Relaxed point defects in MnPt7 (Fm-3m)

Each is one defect in a periodic cell, named by the atoms that it adds and removes. Nearby atoms may have rearranged, and its site needn't be the most stable one. Unless it was free, the lattice is the bulk crystal's, which may come from another functional.

One Mn vacancy (Mn7Pt56, net moment 6 μB), relaxed in r2SCAN:
63
Lattice="-7.8663 0 -7.8431 0 -7.8663 -7.8431 -15.7326 -15.7326 -15.6863" pbc="T T T"
Pt -17.7 -17.7 -23.529
Pt -13.769 -19.67 -21.571
Pt -15.733 -17.7 -21.569
Pt -17.7 -15.733 -21.569
Pt -19.67 -13.769 -21.571
Pt -17.696 -17.696 -19.603
Pt -13.769 -17.696 -19.603
Pt -15.733 -15.733 -19.593
Pt -17.696 -13.769 -19.603
Pt -13.769 -13.769 -19.603
Pt -11.804 -17.696 -17.645
Pt -13.787 -15.733 -17.627
Pt -15.733 -13.787 -17.627
Pt -11.804 -13.769 -17.645
Pt -17.696 -11.804 -17.645
Pt -13.769 -11.804 -17.645
Pt -11.815 -15.733 -15.686
Pt -13.785 -13.785 -15.686
Pt -9.834 -13.765 -15.686
Pt -15.733 -11.815 -15.686
Mn -11.799 -11.799 -15.686
Pt -13.765 -9.834 -15.686
Pt -9.814 -9.814 -15.686
Pt -7.866 -13.765 -13.726
Pt -9.83 -11.795 -13.728
Pt -5.903 -11.795 -13.728
Pt -11.795 -9.83 -13.728
Pt -7.866 -9.812 -13.746
Pt -13.765 -7.866 -13.726
Pt -9.812 -7.866 -13.746
Pt -11.795 -5.903 -13.728
Pt -11.799 -11.799 -11.765
Mn -7.866 -11.799 -11.765
Pt -9.83 -9.83 -11.769
Pt -5.903 -9.83 -11.769
Mn -11.799 -7.866 -11.765
Pt -7.866 -7.866 -11.779
Pt -9.83 -5.903 -11.769
Pt -5.903 -5.903 -11.769
Pt -7.866 -9.833 -9.804
Pt -3.928 -9.83 -9.802
Pt -9.833 -7.866 -9.804
Pt -5.899 -7.866 -9.804
Pt -7.866 -5.899 -9.804
Pt -3.928 -5.903 -9.802
Pt -9.83 -3.928 -9.802
Pt -5.903 -3.928 -9.802
Mn -7.866 -7.866 -7.843
Pt -3.917 -7.866 -7.843
Pt -5.898 -5.898 -7.843
Pt -1.948 -5.919 -7.843
Pt -7.866 -3.917 -7.843
Mn -3.933 -3.933 -7.843
Pt -5.919 -1.948 -7.843
Pt 0 -5.92 -5.903
Pt -1.964 -3.938 -5.884
Pt -3.938 -1.964 -5.884
Pt -5.92 0 -5.903
Pt -3.933 -3.933 -3.922
Mn 0 -3.933 -3.922
Mn -3.933 0 -3.922
Pt 0 -1.946 -1.94
Pt -1.946 0 -1.94
